Relaxed structures: Cmcm Zr3AlN(010) on P63/mmc CaIn2P2(0001)

4 cells of Zr3AlN(010) on 9 of CaIn2P2(0001), with [100] along [1-100]; the film is strained by +4.0% and +1.1% in the plane and −1.7% along its normal. The learned potential PET-MAD placed the film on the substrate, for up to three pairs of terminations. DFT then relaxed up to 6 Å on each side of the interface, with the rest of the substrate held and the rest of the film rigid, and the same atoms of each slab alone.

The interface (16 Al, 27 Ca, 54 In, 16 N, 54 P and 48 Zr atoms), relaxed in r2SCAN+rVV10:
215
Lattice="0 6.9899 0 -18.1602 -3.4949 0 0 0 50.4" pbc="T T F"
In -16.143 -2.331 7.514
In -12.107 -2.331 7.514
In -14.125 1.164 7.514
In -10.089 1.164 7.514
In -6.054 1.164 7.514
In -2.018 1.164 7.514
In -8.072 4.659 7.514
In -4.036 4.659 7.514
In 0 4.659 7.514
P -14.124 -1.163 8.771
P -10.088 -1.163 8.771
P -6.053 -1.163 8.771
P -16.142 2.332 8.771
P -12.106 2.332 8.771
P -8.07 2.332 8.771
P -4.035 2.332 8.771
P 0.001 2.332 8.771
P -2.017 5.827 8.771
Ca -16.141 0.003 10.499
Ca -12.105 0.003 10.499
Ca -8.069 0.003 10.499
Ca -4.034 0.003 10.499
Ca 0.002 0.003 10.499
Ca -14.123 3.498 10.499
Ca -10.087 3.498 10.499
Ca -6.052 3.498 10.499
Ca -2.016 3.498 10.499
P -16.142 -2.33 12.316
P -12.107 -2.33 12.316
P -14.125 1.165 12.316
P -10.089 1.165 12.316
P -6.053 1.165 12.316
P -2.018 1.165 12.316
P -8.071 4.66 12.316
P -4.036 4.66 12.316
P 0 4.66 12.316
In -14.125 -1.165 13.493
In -10.089 -1.165 13.493
In -6.053 -1.165 13.493
In -16.142 2.33 13.493
In -12.107 2.33 13.493
In -8.071 2.33 13.493
In -4.036 2.33 13.493
In 0 2.33 13.493
In -2.018 5.825 13.493
In -14.125 -1.165 16.273
In -10.089 -1.165 16.273
In -6.053 -1.165 16.273
In -16.142 2.33 16.273
In -12.107 2.33 16.273
In -8.071 2.33 16.273
In -4.036 2.33 16.273
In 0 2.33 16.273
In -2.018 5.825 16.273
P -16.142 -2.33 17.449
P -12.107 -2.33 17.449
P -14.125 1.165 17.449
P -10.089 1.165 17.449
P -6.053 1.165 17.449
P -2.018 1.165 17.449
P -8.071 4.66 17.449
P -4.036 4.66 17.449
P 0 4.66 17.449
Ca -16.142 0 19.238
Ca -12.107 0 19.238
Ca -8.071 0 19.238
Ca -4.036 0 19.238
Ca 0 0 19.238
Ca -14.125 3.495 19.238
Ca -10.089 3.495 19.238
Ca -6.053 3.495 19.238
Ca -2.018 3.495 19.238
P -14.125 -1.165 21.027
P -10.089 -1.165 21.027
P -6.053 -1.165 21.027
P -16.142 2.33 21.027
P -12.107 2.33 21.027
P -8.071 2.33 21.027
P -4.036 2.33 21.027
P 0 2.33 21.027
P -2.018 5.825 21.027
In -16.142 -2.33 22.204
In -12.107 -2.33 22.204
In -14.125 1.165 22.204
In -10.089 1.165 22.204
In -6.053 1.165 22.204
In -2.018 1.165 22.204
In -8.071 4.66 22.204
In -4.036 4.66 22.204
In 0 4.66 22.204
In -16.142 -2.33 24.984
In -12.107 -2.33 24.984
In -14.125 1.165 24.984
In -10.089 1.165 24.984
In -6.053 1.165 24.984
In -2.018 1.165 24.984
In -8.071 4.66 24.984
In -4.036 4.66 24.984
In 0 4.66 24.984
P -14.125 -1.165 26.16
P -10.089 -1.165 26.16
P -6.053 -1.165 26.16
P -16.142 2.33 26.16
P -12.107 2.33 26.16
P -8.071 2.33 26.16
P -4.036 2.33 26.16
P 0 2.33 26.16
P -2.018 5.825 26.16
Ca -16.12 -0.046 27.827
Ca -12.13 -0.046 27.826
Ca -14.125 3.551 27.928
Ca -8.072 -0.047 27.95
Ca -0.018 0.038 27.957
Ca -2.019 3.447 27.952
Ca -10.073 3.533 27.955
Ca -4.052 -0.014 28.102
Ca -6.039 3.482 28.104
P -18.062 1.087 29.428
P -10.189 1.088 29.426
P -14.124 1.165 29.36
P -16.145 -2.256 29.878
P -12.107 -2.258 29.872
P -6.307 1.049 30.036
P -2.168 1.193 29.961
P -3.789 4.542 30.04
P -7.923 4.692 29.964
In -16.082 2.272 30.644
In -12.164 2.273 30.644
In -14.124 -0.9 30.927
In -8.667 2.395 30.89
In -1.424 5.888 30.895
In -10.011 -0.997 31.099
In -0.091 2.496 31.098
In -5.144 -0.825 31.469
In -4.96 2.669 31.472
Zr -2.708 0.94 32.7
Zr -7.394 4.435 32.704
Zr -15.971 -2.641 32.914
Zr -7.092 0.886 32.9
Zr -12.298 4.354 32.914
Zr -3.014 4.382 32.9
Zr -15.89 0.838 33.166
Zr -12.386 0.839 33.166
Zr -9.675 2.568 33.919
Zr -0.436 6.063 33.923
Zr -9.687 -0.857 34.025
Zr -0.424 2.639 34.025
N -7.374 -0.866 34.285
N -7.36 2.642 34.278
N -2.736 2.628 34.285
N -2.751 6.138 34.278
N -16.291 -0.947 34.407
N -11.982 -0.945 34.407
N -16.338 2.639 34.367
N -11.933 2.64 34.365
Zr -5.06 -0.862 34.683
Zr -5.05 2.635 34.683
Zr -14.135 2.639 35.01
Zr -14.137 -0.937 35.069
Zr -2.452 0.87 35.706
Zr -7.661 4.364 35.707
Zr -16.768 -2.649 35.83
Zr -7.704 0.889 35.767
Zr -11.503 4.34 35.83
Zr -2.407 4.384 35.768
Zr -16.795 0.863 35.881
Zr -11.477 0.862 35.88
Al -5.061 0.867 37.106
Al -5.051 4.361 37.106
Al -9.574 -0.906 37.161
Al -9.573 2.633 37.154
Al -0.537 2.589 37.161
Al -0.538 6.128 37.154
Al -14.136 -2.655 37.273
Al -14.136 0.872 37.26
Zr -16.033 -0.885 38.557
Zr -12.238 -0.887 38.557
Zr -6.953 -0.885 38.557
Zr -16.033 2.61 38.557
Zr -12.238 2.608 38.557
Zr -6.953 2.61 38.557
Zr -3.158 2.608 38.557
Zr -3.158 6.103 38.557
Zr -9.593 0.861 39.462
Zr -0.513 0.861 39.462
Zr -9.593 4.356 39.462
Zr -0.513 4.356 39.462
N -16.417 -2.634 40.001
N -16.417 0.861 40.001
N -11.854 0.86 40
N -7.337 0.861 40.001
N -2.774 0.86 40
N -11.854 4.355 40
N -7.337 4.356 40.001
N -2.774 4.355 40
Zr -14.137 -2.634 40.441
Zr -14.137 0.861 40.441
Zr -5.057 0.861 40.441
Zr -5.057 4.356 40.441
Zr -16.801 -0.886 41.431
Zr -11.467 -0.888 41.429
Zr -7.721 -0.886 41.431
Zr -16.801 2.609 41.431
Zr -11.467 2.607 41.429
Zr -7.721 2.609 41.431
Zr -2.387 2.607 41.429
Zr -2.387 6.102 41.429
Al -14.134 -0.885 42.659
Al -5.054 -0.885 42.659
Al -14.134 2.61 42.659
Al -5.054 2.61 42.659
Al -9.599 0.859 42.781
Al -0.519 0.859 42.781
Al -9.599 4.354 42.781
Al -0.519 4.354 42.781

The strained slab of Cmcm Zr3AlN(010) alone (16 Al, 16 N and 48 Zr atoms), relaxed in r2SCAN+rVV10:
80
Lattice="0 6.9899 0 -18.1602 -3.4949 0 0 0 23.04" pbc="T T F"
Zr -15.847 -2.628 6.685
Zr -15.847 0.867 6.685
Zr -12.409 0.871 6.685
Zr -6.767 0.867 6.685
Zr -3.329 0.871 6.685
Zr -12.409 4.366 6.685
Zr -6.767 4.362 6.685
Zr -3.329 4.365 6.685
Zr -9.588 -0.879 7.565
Zr -9.588 2.616 7.565
Zr -0.508 2.616 7.565
Zr -0.508 6.111 7.565
N -16.373 -0.879 7.909
N -11.883 -0.879 7.909
N -7.293 -0.879 7.909
N -16.373 2.616 7.909
N -11.883 2.616 7.909
N -7.293 2.616 7.909
N -2.803 2.616 7.909
N -2.803 6.111 7.909
Zr -14.128 -0.879 8.584
Zr -5.048 -0.879 8.584
Zr -14.128 2.616 8.584
Zr -5.048 2.616 8.584
Zr -16.779 -2.626 9.414
Zr -16.779 0.869 9.414
Zr -11.477 0.868 9.414
Zr -7.699 0.869 9.414
Zr -2.397 0.868 9.414
Zr -11.477 4.363 9.414
Zr -7.699 4.364 9.414
Zr -2.397 4.363 9.414
Al -14.128 -2.626 10.841
Al -9.588 -0.879 10.764
Al -14.128 0.869 10.841
Al -5.048 0.869 10.841
Al -9.588 2.616 10.764
Al -0.508 2.616 10.764
Al -5.048 4.364 10.841
Al -0.508 6.111 10.764
Zr -16.026 -0.878 12.177
Zr -12.23 -0.879 12.177
Zr -6.945 -0.878 12.177
Zr -16.026 2.617 12.177
Zr -12.23 2.616 12.177
Zr -6.945 2.617 12.177
Zr -3.15 2.616 12.177
Zr -3.15 6.111 12.177
Zr -9.585 0.869 13.082
Zr -0.505 0.868 13.082
Zr -9.585 4.364 13.082
Zr -0.505 4.364 13.082
N -16.409 -2.626 13.62
N -16.409 0.869 13.62
N -11.846 0.868 13.62
N -7.329 0.869 13.62
N -2.766 0.868 13.62
N -11.846 4.363 13.62
N -7.329 4.364 13.62
N -2.766 4.363 13.62
Zr -14.129 -2.626 14.061
Zr -14.129 0.869 14.061
Zr -5.049 0.869 14.061
Zr -5.049 4.364 14.061
Zr -11.459 -0.88 15.049
Zr -11.459 2.615 15.049
Zr -2.379 2.615 15.049
Zr -2.379 6.11 15.049
Zr -16.793 -0.879 15.05
Zr -7.713 -0.878 15.05
Zr -16.793 2.616 15.05
Zr -7.713 2.616 15.05
Al -14.126 -0.877 16.279
Al -5.046 -0.877 16.279
Al -14.126 2.618 16.279
Al -5.046 2.618 16.279
Al -9.591 0.867 16.401
Al -0.511 0.867 16.401
Al -9.591 4.362 16.401
Al -0.511 4.362 16.401

The interface (16 Al, 27 Ca, 54 In, 16 N, 54 P and 48 Zr atoms), relaxed in r2SCAN+rVV10:
215
Lattice="0 6.9899 0 -18.1602 -3.4949 0 0 0 50.4" pbc="T T F"
In -16.143 -2.331 7.618
In -12.107 -2.331 7.618
In -14.125 1.164 7.618
In -10.089 1.164 7.618
In -6.054 1.164 7.618
In -2.018 1.164 7.618
In -8.072 4.659 7.618
In -4.036 4.659 7.618
In 0 4.659 7.618
P -14.124 -1.163 8.874
P -10.088 -1.163 8.874
P -6.053 -1.163 8.874
P -16.142 2.332 8.874
P -12.106 2.332 8.874
P -8.07 2.332 8.874
P -4.035 2.332 8.874
P 0.001 2.332 8.874
P -2.017 5.827 8.874
Ca -16.141 0.003 10.602
Ca -12.105 0.003 10.602
Ca -8.069 0.003 10.602
Ca -4.034 0.003 10.602
Ca 0.002 0.003 10.602
Ca -14.123 3.498 10.602
Ca -10.087 3.498 10.602
Ca -6.052 3.498 10.602
Ca -2.016 3.498 10.602
P -16.142 -2.33 12.419
P -12.107 -2.33 12.419
P -14.125 1.165 12.419
P -10.089 1.165 12.419
P -6.053 1.165 12.419
P -2.018 1.165 12.419
P -8.071 4.66 12.419
P -4.036 4.66 12.419
P 0 4.66 12.419
In -14.125 -1.165 13.596
In -10.089 -1.165 13.596
In -6.053 -1.165 13.596
In -16.142 2.33 13.596
In -12.107 2.33 13.596
In -8.071 2.33 13.596
In -4.036 2.33 13.596
In 0 2.33 13.596
In -2.018 5.825 13.596
In -14.125 -1.165 16.376
In -10.089 -1.165 16.376
In -6.053 -1.165 16.376
In -16.142 2.33 16.376
In -12.107 2.33 16.376
In -8.071 2.33 16.376
In -4.036 2.33 16.376
In 0 2.33 16.376
In -2.018 5.825 16.376
P -16.142 -2.33 17.552
P -12.107 -2.33 17.552
P -14.125 1.165 17.552
P -10.089 1.165 17.552
P -6.053 1.165 17.552
P -2.018 1.165 17.552
P -8.071 4.66 17.552
P -4.036 4.66 17.552
P 0 4.66 17.552
Ca -16.142 0 19.341
Ca -12.107 0 19.341
Ca -8.071 0 19.341
Ca -4.036 0 19.341
Ca 0 0 19.341
Ca -14.125 3.495 19.341
Ca -10.089 3.495 19.341
Ca -6.053 3.495 19.341
Ca -2.018 3.495 19.341
P -14.125 -1.165 21.13
P -10.089 -1.165 21.13
P -6.053 -1.165 21.13
P -16.142 2.33 21.13
P -12.107 2.33 21.13
P -8.071 2.33 21.13
P -4.036 2.33 21.13
P 0 2.33 21.13
P -2.018 5.825 21.13
In -16.142 -2.33 22.307
In -12.107 -2.33 22.307
In -14.125 1.165 22.307
In -10.089 1.165 22.307
In -6.053 1.165 22.307
In -2.018 1.165 22.307
In -8.071 4.66 22.307
In -4.036 4.66 22.307
In 0 4.66 22.307
In -16.142 -2.33 25.087
In -12.107 -2.33 25.087
In -14.125 1.165 25.087
In -10.089 1.165 25.087
In -6.053 1.165 25.087
In -2.018 1.165 25.087
In -8.071 4.66 25.087
In -4.036 4.66 25.087
In 0 4.66 25.087
P -14.125 -1.165 26.263
P -10.089 -1.165 26.263
P -6.053 -1.165 26.263
P -16.142 2.33 26.263
P -12.107 2.33 26.263
P -8.071 2.33 26.263
P -4.036 2.33 26.263
P 0 2.33 26.263
P -2.018 5.825 26.263
Ca -4.015 0.023 28.009
Ca -14.124 3.472 27.975
Ca -10.071 3.459 28.039
Ca -6.074 3.52 28.013
Ca -0.017 6.955 28.038
Ca -16.159 0.024 28.107
Ca -12.088 0.023 28.107
Ca -8.078 0.007 28.072
Ca -2.011 3.505 28.073
P -16.149 -2.41 29.697
P -6.021 1.219 29.709
P -12.101 4.579 29.696
P -4.066 4.718 29.711
P -1.957 1.126 29.831
P -14.123 1.234 29.826
P -8.133 4.619 29.837
P -9.987 1.166 30.095
P -0.096 4.663 30.097
In -14.127 -1.201 30.726
In -6.186 -1.084 30.886
In -3.907 2.4 30.88
In -18.028 -1.266 31.03
In -10.228 -1.266 31.034
In -16.166 2.41 31.224
In -12.073 2.407 31.218
In -2.471 5.986 31.347
In -7.598 2.489 31.352
Al -9.696 1.111 32.715
Al -0.372 4.607 32.721
Al -0.475 0.601 33.17
Al -14.112 2.34 33.166
Al -5.106 2.603 33.22
Al -9.585 4.096 33.167
Al -4.954 5.947 33.221
Al -14.106 -0.798 33.259
Zr -7.621 -0.986 34.373
Zr -16.823 -0.938 34.385
Zr -11.392 -0.937 34.385
Zr -16.664 2.496 34.39
Zr -11.556 2.494 34.389
Zr -7.685 2.496 34.424
Zr -2.436 2.525 34.371
Zr -2.376 5.987 34.422
Zr -14.11 -2.699 35.418
Zr -14.11 0.757 35.514
Zr -5.035 0.768 35.458
Zr -5.024 4.261 35.501
N -16.379 -2.707 35.796
N -7.332 0.744 35.8
N -16.422 0.769 35.835
N -11.796 0.77 35.836
N -2.754 0.782 35.796
N -2.719 4.24 35.813
N -11.84 4.28 35.796
N -7.314 4.274 35.812
Zr -0.488 0.799 36.327
Zr -9.573 4.292 36.328
Zr -9.567 0.743 36.377
Zr -0.49 4.24 36.377
Zr -16.046 -0.985 37.27
Zr -12.174 -0.985 37.268
Zr -6.964 -0.983 37.284
Zr -16.044 2.532 37.274
Zr -12.175 2.533 37.272
Zr -6.963 2.518 37.277
Zr -3.096 2.506 37.283
Zr -3.096 6.022 37.275
Al -14.109 0.771 38.572
Al -5.029 0.771 38.572
Al -14.109 4.266 38.572
Al -5.029 4.266 38.572
Al -9.57 -0.979 38.675
Al -9.57 2.516 38.675
Al -0.49 2.516 38.675
Al -0.49 6.011 38.675
Zr -16.786 -2.728 40.063
Zr -16.786 0.767 40.063
Zr -11.437 0.769 40.063
Zr -7.705 0.767 40.063
Zr -2.357 0.769 40.063
Zr -11.437 4.264 40.063
Zr -7.705 4.262 40.063
Zr -2.357 4.264 40.063
Zr -14.109 -0.978 40.805
Zr -14.109 2.518 40.805
Zr -5.029 2.518 40.805
Zr -5.029 6.012 40.805
N -16.302 -0.979 41.539
N -11.921 -0.975 41.537
N -7.222 -0.979 41.539
N -16.302 2.515 41.539
N -11.921 2.52 41.537
N -7.222 2.515 41.539
N -2.841 2.52 41.537
N -2.841 6.015 41.537
Zr -9.574 -0.981 41.945
Zr -9.574 2.514 41.945
Zr -0.494 2.514 41.945
Zr -0.494 6.009 41.945
Zr -15.763 -2.726 42.806
Zr -15.763 0.769 42.806
Zr -12.462 0.774 42.807
Zr -6.683 0.769 42.806
Zr -3.382 0.774 42.807
Zr -12.462 4.269 42.807
Zr -6.683 4.264 42.806
Zr -3.382 4.269 42.807

The strained slab of Cmcm Zr3AlN(010) alone (16 Al, 16 N and 48 Zr atoms), relaxed in r2SCAN+rVV10:
80
Lattice="0 6.9899 0 -18.1602 -3.4949 0 0 0 23.04" pbc="T T F"
Al -9.564 0.782 6.625
Al -0.486 0.776 6.637
Al -9.569 4.268 6.625
Al -0.486 4.274 6.614
Al -14.106 -0.786 6.854
Al -14.107 2.343 6.854
Al -5.026 2.707 6.854
Al -5.029 5.839 6.854
Zr -16.773 -0.954 8.01
Zr -11.439 -0.953 8.009
Zr -7.694 -0.986 8.01
Zr -16.772 2.509 8.011
Zr -11.442 2.509 8.01
Zr -7.691 2.542 8.011
Zr -2.36 2.541 8.01
Zr -2.362 6.004 8.01
Zr -5.027 0.778 8.934
Zr -14.107 4.274 8.933
Zr -14.107 0.778 9.124
Zr -5.027 4.273 9.123
N -16.386 -2.717 9.392
N -16.404 0.778 9.435
N -11.809 0.777 9.435
N -7.305 0.778 9.393
N -2.748 0.778 9.392
N -11.828 4.273 9.392
N -7.324 4.274 9.435
N -2.729 4.272 9.435
Zr -9.562 0.778 9.963
Zr -0.487 0.777 9.959
Zr -9.572 4.272 9.963
Zr -0.487 4.273 9.967
Zr -16.021 -0.986 10.872
Zr -12.193 -0.987 10.871
Zr -6.941 -0.952 10.871
Zr -16.021 2.543 10.872
Zr -12.193 2.544 10.871
Zr -6.94 2.508 10.872
Zr -3.113 2.509 10.871
Zr -3.113 6.038 10.871
Al -14.106 0.779 12.17
Al -5.026 0.779 12.17
Al -14.106 4.274 12.17
Al -5.026 4.274 12.17
Al -9.567 -0.971 12.273
Al -9.567 2.524 12.273
Al -0.487 2.524 12.273
Al -0.487 6.019 12.273
Zr -16.783 -2.719 13.66
Zr -16.783 0.776 13.66
Zr -11.434 0.777 13.661
Zr -7.703 0.776 13.66
Zr -2.354 0.777 13.661
Zr -11.434 4.272 13.661
Zr -7.703 4.271 13.66
Zr -2.354 4.272 13.661
Zr -14.106 -0.969 14.402
Zr -14.106 2.526 14.402
Zr -5.026 2.526 14.402
Zr -5.026 6.021 14.402
N -16.3 -0.971 15.136
N -11.918 -0.967 15.134
N -7.219 -0.971 15.136
N -16.3 2.524 15.136
N -11.918 2.528 15.134
N -7.219 2.524 15.136
N -2.838 2.528 15.134
N -2.838 6.023 15.134
Zr -9.571 -0.972 15.543
Zr -9.571 2.522 15.543
Zr -0.491 2.523 15.543
Zr -0.491 6.018 15.543
Zr -15.76 -2.718 16.404
Zr -15.76 0.777 16.404
Zr -12.46 0.783 16.405
Zr -6.68 0.777 16.404
Zr -3.38 0.783 16.405
Zr -12.46 4.278 16.405
Zr -6.68 4.272 16.404
Zr -3.38 4.278 16.405

The interface (16 Al, 27 Ca, 54 In, 16 N, 54 P and 48 Zr atoms), relaxed in r2SCAN+rVV10:
215
Lattice="0 6.9899 0 -18.1602 -3.4949 0 0 0 50.4" pbc="T T F"
In -16.143 -2.331 7.151
In -12.107 -2.331 7.151
In -14.125 1.164 7.151
In -10.089 1.164 7.151
In -6.054 1.164 7.151
In -2.018 1.164 7.151
In -8.072 4.659 7.151
In -4.036 4.659 7.151
In 0 4.659 7.151
P -14.124 -1.163 8.407
P -10.088 -1.163 8.407
P -6.053 -1.163 8.407
P -16.142 2.332 8.407
P -12.106 2.332 8.407
P -8.07 2.332 8.407
P -4.035 2.332 8.407
P 0.001 2.332 8.407
P -2.017 5.827 8.407
Ca -16.141 0.003 10.135
Ca -12.105 0.003 10.135
Ca -8.069 0.003 10.135
Ca -4.034 0.003 10.135
Ca 0.002 0.003 10.135
Ca -14.123 3.498 10.135
Ca -10.087 3.498 10.135
Ca -6.052 3.498 10.135
Ca -2.016 3.498 10.135
P -16.142 -2.33 11.952
P -12.107 -2.33 11.952
P -14.125 1.165 11.952
P -10.089 1.165 11.952
P -6.053 1.165 11.952
P -2.018 1.165 11.952
P -8.071 4.66 11.952
P -4.036 4.66 11.952
P 0 4.66 11.952
In -14.125 -1.165 13.129
In -10.089 -1.165 13.129
In -6.053 -1.165 13.129
In -16.142 2.33 13.129
In -12.107 2.33 13.129
In -8.071 2.33 13.129
In -4.036 2.33 13.129
In 0 2.33 13.129
In -2.018 5.825 13.129
In -14.125 -1.165 15.909
In -10.089 -1.165 15.909
In -6.053 -1.165 15.909
In -16.142 2.33 15.909
In -12.107 2.33 15.909
In -8.071 2.33 15.909
In -4.036 2.33 15.909
In 0 2.33 15.909
In -2.018 5.825 15.909
P -16.142 -2.33 17.086
P -12.107 -2.33 17.086
P -14.125 1.165 17.086
P -10.089 1.165 17.086
P -6.053 1.165 17.086
P -2.018 1.165 17.086
P -8.071 4.66 17.086
P -4.036 4.66 17.086
P 0 4.66 17.086
Ca -16.142 0 18.875
Ca -12.107 0 18.875
Ca -8.071 0 18.875
Ca -4.036 0 18.875
Ca 0 0 18.875
Ca -14.125 3.495 18.875
Ca -10.089 3.495 18.875
Ca -6.053 3.495 18.875
Ca -2.018 3.495 18.875
P -14.125 -1.165 20.663
P -10.089 -1.165 20.663
P -6.053 -1.165 20.663
P -16.142 2.33 20.663
P -12.107 2.33 20.663
P -8.071 2.33 20.663
P -4.036 2.33 20.663
P 0 2.33 20.663
P -2.018 5.825 20.663
In -16.142 -2.33 21.84
In -12.107 -2.33 21.84
In -14.125 1.165 21.84
In -10.089 1.165 21.84
In -6.053 1.165 21.84
In -2.018 1.165 21.84
In -8.071 4.66 21.84
In -4.036 4.66 21.84
In 0 4.66 21.84
In -16.142 -2.33 24.62
In -12.107 -2.33 24.62
In -14.125 1.165 24.62
In -10.089 1.165 24.62
In -6.053 1.165 24.62
In -2.018 1.165 24.62
In -8.071 4.66 24.62
In -4.036 4.66 24.62
In 0 4.66 24.62
P -14.125 -1.165 25.797
P -10.089 -1.165 25.797
P -6.053 -1.165 25.797
P -16.142 2.33 25.797
P -12.107 2.33 25.797
P -8.071 2.33 25.797
P -4.036 2.33 25.797
P 0 2.33 25.797
P -2.018 5.825 25.797
Ca -16.141 -0.053 27.591
Ca -12.111 -0.019 27.57
Ca -8.036 -0.023 27.56
Ca -4.08 0.022 27.589
Ca -18.133 3.494 27.599
Ca -14.15 3.495 27.597
Ca -10.043 3.518 27.587
Ca -6.087 3.471 27.561
Ca -2.013 3.473 27.571
P -9.92 1.222 29.307
P -2.032 1.158 29.28
P -12.091 4.656 29.276
P -4.206 4.716 29.311
P -17.947 1.215 29.43
P -14.335 1.216 29.431
P -16.138 -2.394 29.527
P -6.21 1.184 29.488
P -7.907 4.681 29.488
In -12.134 2.088 30.207
In -1.991 5.574 30.206
In -9.928 -1.132 30.377
In -4.194 2.363 30.388
In -18.113 -1.083 30.599
In -14.163 -1.079 30.606
In -6.07 -0.983 30.989
In -8.051 2.51 30.978
In -16.135 2.565 31.301
Al -11.764 -0.86 32.287
Al -2.415 -0.065 32.343
Al -2.332 2.636 32.281
Al -11.679 3.427 32.346
Zr -13.475 1.313 33.186
Zr -9.859 1.258 33.202
Zr -4.233 4.755 33.196
Zr -0.619 4.81 33.183
Zr -4.569 1.228 33.336
Zr -9.519 4.725 33.329
Zr -13.863 -2.298 33.391
Zr -0.236 1.198 33.392
Zr -7.026 -0.526 34.221
Zr -7.065 2.973 34.219
Zr -16.126 -0.402 34.307
Zr -16.127 2.831 34.341
N -4.798 -0.56 34.705
N -13.904 -0.502 34.721
N -9.288 -0.48 34.657
N -9.292 2.936 34.704
N -4.803 3.017 34.656
N -0.188 2.995 34.719
N -13.894 2.927 34.781
N -0.199 6.423 34.78
Zr -11.617 -0.529 35.188
Zr -11.602 2.978 35.218
Zr -2.474 2.968 35.186
Zr -2.489 6.473 35.217
Zr -8.942 1.217 36.095
Zr -5.174 1.234 36.148
Zr -8.921 4.727 36.146
Zr -5.149 4.712 36.094
Zr -18.003 -2.286 36.223
Zr -14.249 -2.286 36.223
Zr -18.026 1.203 36.152
Zr -14.226 1.203 36.153
Al -16.126 -0.527 37.532
Al -7.045 -0.527 37.532
Al -11.586 1.218 37.523
Al -2.506 1.218 37.523
Al -16.126 2.968 37.532
Al -7.045 2.968 37.532
Al -11.586 4.713 37.523
Al -2.506 4.713 37.523
Zr -13.467 -0.528 38.924
Zr -9.708 -0.529 38.923
Zr -4.387 -0.528 38.924
Zr -13.467 2.966 38.924
Zr -9.708 2.966 38.923
Zr -4.387 2.966 38.924
Zr -0.628 2.966 38.923
Zr -0.628 6.461 38.923
Zr -16.125 -2.277 39.782
Zr -16.125 1.218 39.782
Zr -7.045 1.218 39.782
Zr -7.045 4.713 39.782
N -13.876 -2.276 40.367
N -13.876 1.219 40.367
N -9.3 1.218 40.37
N -4.796 1.219 40.367
N -0.22 1.218 40.37
N -9.3 4.713 40.37
N -4.796 4.714 40.367
N -0.22 4.713 40.37
Zr -11.589 1.217 40.783
Zr -2.509 1.217 40.783
Zr -11.589 4.712 40.783
Zr -2.509 4.712 40.783
Zr -17.92 -0.532 41.753
Zr -14.333 -0.528 41.756
Zr -8.84 -0.532 41.753
Zr -5.253 -0.528 41.756
Zr -17.92 2.963 41.753
Zr -14.333 2.967 41.756
Zr -8.84 2.963 41.753
Zr -5.253 2.967 41.756
Al -16.131 -2.277 43.252
Al -16.131 1.218 43.252
Al -7.051 1.218 43.252
Al -7.051 4.712 43.252

The strained slab of Cmcm Zr3AlN(010) alone (16 Al, 16 N and 48 Zr atoms), relaxed in r2SCAN+rVV10:
80
Lattice="0 6.9899 0 -18.1602 -3.4949 0 0 0 25.6" pbc="T T F"
Al -11.577 -0.543 7.107
Al -11.577 2.933 7.107
Al -2.497 2.945 7.107
Al -2.497 6.434 7.107
Zr -13.345 -2.299 8.6
Zr -13.355 1.196 8.603
Zr -9.798 1.194 8.603
Zr -4.268 1.196 8.601
Zr -0.725 1.194 8.601
Zr -9.808 4.689 8.6
Zr -4.271 4.691 8.602
Zr -0.721 4.689 8.602
Zr -16.116 -0.551 9.605
Zr -7.036 -0.552 9.605
Zr -16.117 2.942 9.605
Zr -7.036 2.942 9.605
N -13.838 -0.554 9.952
N -9.315 -0.553 9.952
N -4.758 -0.552 9.952
N -13.838 2.943 9.952
N -9.315 2.944 9.952
N -4.758 2.942 9.952
N -0.235 2.943 9.952
N -0.235 6.439 9.952
Zr -11.576 -0.551 10.552
Zr -11.576 2.941 10.552
Zr -2.496 2.943 10.552
Zr -2.496 6.437 10.552
Zr -17.985 -2.299 11.437
Zr -14.248 -2.3 11.437
Zr -17.985 1.196 11.438
Zr -14.248 1.195 11.439
Zr -8.905 1.196 11.439
Zr -5.168 1.195 11.438
Zr -8.905 4.691 11.437
Zr -5.168 4.69 11.438
Al -16.116 -0.551 12.805
Al -7.036 -0.551 12.805
Al -11.576 1.194 12.796
Al -2.496 1.194 12.796
Al -16.116 2.944 12.805
Al -7.036 2.944 12.805
Al -11.576 4.689 12.796
Al -2.496 4.689 12.796
Zr -13.458 -0.552 14.197
Zr -9.698 -0.553 14.196
Zr -4.378 -0.552 14.197
Zr -13.458 2.942 14.197
Zr -9.698 2.942 14.196
Zr -4.378 2.942 14.197
Zr -0.618 2.942 14.196
Zr -0.618 6.437 14.196
Zr -16.115 -2.301 15.055
Zr -16.115 1.194 15.055
Zr -7.035 1.194 15.055
Zr -7.035 4.689 15.055
N -13.867 -2.3 15.64
N -13.867 1.195 15.64
N -9.291 1.194 15.643
N -4.787 1.195 15.64
N -0.211 1.194 15.643
N -9.291 4.689 15.643
N -4.787 4.69 15.64
N -0.211 4.689 15.643
Zr -11.579 1.193 16.056
Zr -2.499 1.193 16.056
Zr -11.579 4.688 16.056
Zr -2.499 4.688 16.056
Zr -17.911 -0.556 17.026
Zr -14.323 -0.552 17.029
Zr -8.831 -0.556 17.026
Zr -5.243 -0.552 17.029
Zr -17.911 2.939 17.026
Zr -14.323 2.943 17.029
Zr -8.831 2.939 17.026
Zr -5.243 2.943 17.029
Al -16.121 -2.301 18.525
Al -16.121 1.194 18.525
Al -7.041 1.194 18.525
Al -7.041 4.688 18.525
